Relaxed surfaces of La3TaS6Se (P63)

Miller indices refer to the conventional cell with roughly a = 10.5 Å, c = 6.0 Å. A slab's termination, or an adsorbate's site, needn't be the most stable one. Unless it was free, the lattice is the bulk crystal's, which may come from another functional.

A (10-10) slab (12 La, 24 S, 4 Se and 4 Ta atoms), relaxed in r2SCAN:
44
Lattice="5.9202 0 0 0 10.5355 0 0 0 33.5152" pbc="T T F"
S 5.797 3.543 7.864
S 5.772 7.317 8.355
Ta 5.058 5.271 9.092
Se 2.683 5.244 9.259
La 4.477 9.868 9.323
S 1.525 10.129 9.526
La 1.402 2.459 10.178
S 4.321 1.78 10.603
La 1.461 7.55 11.095
S 5.863 4.953 11.236
S 4.381 8.272 11.461
S 1.367 2.304 12.993
S 2.912 5.623 13.149
La 4.408 2.958 13.196
S 1.395 8.692 13.73
La 4.43 8.183 14.272
S 4.351 0.461 14.573
La 1.45 0.573 15.226
Ta 2.089 5.271 15.24
Se 5.63 5.266 15.256
S 2.914 3.286 15.983
S 2.919 6.914 16.589
S 5.879 8.889 16.926
S 5.874 1.981 17.532
Se 2.67 0.002 18.259
La 4.41 4.695 18.289
Ta 5.049 10.532 18.275
S 1.391 4.807 18.943
La 1.47 7.62 19.244
S 4.356 7.111 19.785
La 1.448 2.309 20.319
S 5.873 10.18 20.366
S 4.327 2.964 20.522
S 1.421 7.531 22.054
S 2.903 0.315 22.279
La 4.421 8.253 22.42
S 1.361 3.488 22.912
La 4.362 2.809 23.338
S 4.485 5.674 23.989
La 1.517 5.935 24.192
Se 5.643 0.024 24.257
Ta 2.098 10.532 24.423
S 2.812 8.486 25.16
S 2.837 1.725 25.651

A (10-11) slab (18 La, 36 S, 6 Se and 6 Ta atoms), relaxed in r2SCAN with the first 32 atoms held:
66
Lattice="10.5355 0 0 5.2678 10.8765 0 0 0 30.6622" pbc="T T F"
La 12.874 9.187 12.232
S 5.597 0.764 12.372
S 12.517 6.046 12.474
S 10.972 2.763 12.786
S 8.883 5.568 12.784
La 7.632 8.367 12.764
S 4.831 8.011 12.909
La 8.171 2.485 13.052
Se 5.268 4.004 13.51
La 2.929 1.665 13.584
Se 10.536 8.167 14.338
S 8.244 0.067 14.535
S 7.123 10.31 14.947
La 11.1 4.968 14.969
Ta 5.268 5.3 15.508
S 6.92 6.866 15.47
S 8.68 3.687 15.715
S 3.286 6.388 15.781
La 4.703 9.106 15.813
S 4.939 0.794 15.882
S 2.292 3.053 16.127
Ta 10.536 9.463 16.335
La 7.607 1.533 17.198
S 5.597 3.987 17.339
S 12.517 9.269 17.44
La 2.365 0.713 17.73
S 10.972 5.985 17.753
S 8.883 8.79 17.75
S 10.099 0.357 17.876
La 8.171 5.708 18.018
La 2.929 4.888 18.55
Se 5.268 7.227 18.476
S 0.67 0.076 7.92
Se 5.509 0.333 8.429
La 13.831 10.201 8.441
La 8.089 9.42 8.97
Se 10.515 4.774 9.268
S 13.617 7.879 9.627
La 11.24 1.967 10.113
S 6.934 7.278 10.078
S 6.85 3.508 10.312
Ta 5.341 1.861 10.365
S 3.427 3.138 10.436
S 8.815 0.573 10.793
S 10.212 8.285 10.82
La 4.686 5.909 11.009
S 7.635 10.803 11.243
Ta 10.54 6.065 11.281
S 8.263 3.234 19.422
Se 5.215 0.418 19.552
S 1.771 2.614 19.803
La 11.124 8.116 19.849
S 8.834 6.736 20.543
Ta 5.23 8.333 20.716
S 6.716 10.038 20.655
La 9.846 1.236 20.774
S 4.956 3.979 20.95
S 12.799 6.2 20.906
S 13.803 9.497 21.035
Ta 5.227 1.8 21.559
La 7.705 4.638 21.908
La 2.2 3.834 22.297
S 5.76 6.959 22.424
S 7.211 1.715 22.615
S 10.111 3.341 22.754
S 3.579 1.412 23.036

A (20-21) slab (18 La, 36 S, 6 Se and 6 Ta atoms), relaxed in r2SCAN with the first 32 atoms held:
66
Lattice="10.5355 0 0 5.2678 14.948 0 0 0 29.1603" pbc="T T F"
La 4.703 9.548 12.181
La 12.874 13.123 12.39
La 2.929 1.789 12.55
S 6.92 7.321 12.602
Ta 10.536 10.058 12.555
La 11.1 5.365 12.759
S 3.286 6.973 13.053
Ta 5.268 5.857 13.157
La 7.632 12.527 13.164
S 4.831 12.24 13.42
S 12.517 10.242 13.662
S 8.68 4.404 13.889
S 8.244 0.598 13.979
S 8.883 9.894 14.113
S 2.292 3.943 14.488
S 1.855 0.137 14.578
Se 10.536 12.861 14.715
S 4.939 1.73 15.008
S 10.972 7.249 15.047
S 5.597 5.226 15.321
Se 5.268 8.66 15.317
La 8.171 7.075 15.39
La 15.239 14.237 15.794
La 7.607 2.865 16.004
La 2.929 6.478 16.164
S 6.92 12.011 16.215
Ta 10.536 14.747 16.169
La 11.1 10.054 16.373
S 13.822 11.663 16.667
La 2.365 2.268 16.778
Ta 5.268 10.546 16.771
S 10.099 1.981 17.033
S 6.018 13.497 7.705
Se 10.927 13.749 8.06
La 13.926 12.869 8.519
S 3.503 1.992 8.89
S 7.156 2.347 8.852
La 0.798 0.937 9.221
La 8.16 12.359 9.228
Ta 5.48 0.939 9.291
S 13.58 11.019 10.338
S 14.275 14.759 10.405
S 6.936 10.677 10.883
S 7.5 14.377 10.986
S 10.981 2.923 11.221
Se 10.565 8.089 11.207
S 10.188 11.99 11.35
S 5.627 0.508 11.545
Se 5.251 3.945 11.699
La 8.05 2.346 11.823
S 7.26 0.033 17.241
S 8.846 8.901 17.458
S 8.152 5.306 17.558
S 8.877 14.65 17.672
S 12.733 8.51 17.959
S 1.704 4.736 18.205
Se 5.162 2.816 18.387
S 4.897 6.532 18.773
S 5.699 9.86 18.894
La 9.736 4.114 19.326
La 7.568 7.551 19.4
Ta 5.219 4.595 19.966
La 12.741 6.796 20.074
S 10.059 6.573 20.581
S 7.247 4.821 20.978
S 3.537 4.647 21.479

A (10-12) slab (24 La, 48 S, 8 Se and 8 Ta atoms), relaxed in r2SCAN with the first 35 atoms held:
88
Lattice="10.5355 0 0 0 19.1844 0 0 0 28.719" pbc="T T F"
S 4.831 7.743 12.031
La 9.971 16.727 12.304
S 0.329 11.388 12.452
Ta 5.268 16.936 12.901
S 4.939 0.001 13.034
La 0.564 4.27 13.233
S 5.704 13.211 13.369
Se 0 7.523 13.451
S 8.68 2.839 13.622
La 2.903 12.874 13.554
Ta 5.268 4.451 13.839
S 2.292 2.12 13.855
La 8.197 11.944 13.855
S 7.25 16.463 13.917
S 3.615 15.921 14.093
S 6.92 5.974 14.208
S 3.286 5.432 14.384
S 2.976 10.154 14.361
Se 0 14.222 14.39
La 7.607 0.375 14.497
S 7.123 9.435 14.594
S 10.099 18.248 14.847
La 2.365 18.629 14.798
La 4.703 8.048 15.119
S 5.597 2.709 15.268
Ta 0 8.258 15.716
S 10.206 10.507 15.85
La 5.832 14.776 16.049
S 0.437 4.532 16.185
Se 5.268 18.029 16.267
La 8.171 4.195 16.369
S 3.413 13.345 16.438
La 2.929 3.265 16.671
S 7.559 12.626 16.671
Ta 0 14.957 16.655
Se 10.437 5.456 7.794
Se 10.491 12.404 8.669
Ta 10.497 6.301 9.95
S 10.16 8.556 10.071
La 5.914 12.891 10.667
Se 5.274 16.084 10.699
S 0.589 2.701 10.782
La 8.412 2.469 10.928
Ta 10.497 13.083 10.871
S 3.559 11.563 11.042
S 1.951 6.013 11.061
La 2.876 1.364 11.314
S 8.769 5.402 11.264
S 7.53 10.806 11.34
S 1.512 14.706 11.293
S 8.541 14.209 11.45
Se 5.316 3.508 11.603
La 2.265 9.072 11.633
S 8.319 19.018 11.696
La 7.571 8.108 11.982
S 1.78 18.183 12.022
S 1.927 7.867 16.91
S 8.956 7.291 17.081
La 2.341 10.877 17.144
S 8.217 1.498 17.164
S 1.601 16.461 17.233
S 8.567 15.91 17.311
S 1.739 0.772 17.355
La 7.612 9.857 17.431
Se 5.254 5.494 17.483
S 4.847 9.597 17.569
La 9.834 18.549 17.819
S 0.277 13.287 18.246
La 0.623 5.848 18.708
Ta 5.241 18.431 18.685
S 4.935 1.506 18.824
S 5.661 15.022 18.909
La 2.99 14.46 18.988
S 8.846 4.471 19.146
La 7.981 13.577 19.178
S 2.343 3.846 19.381
S 7.255 18.239 19.699
La 7.643 2.113 19.881
Ta 5.208 5.97 19.869
S 2.972 11.77 19.856
La 2.215 1.174 20.031
S 7.342 11.082 20.035
S 3.477 17.634 19.959
S 6.789 7.58 20.136
La 4.837 9.709 20.312
S 10.109 0.659 20.392
S 3.31 7.202 20.421
S 5.744 4.166 21.135
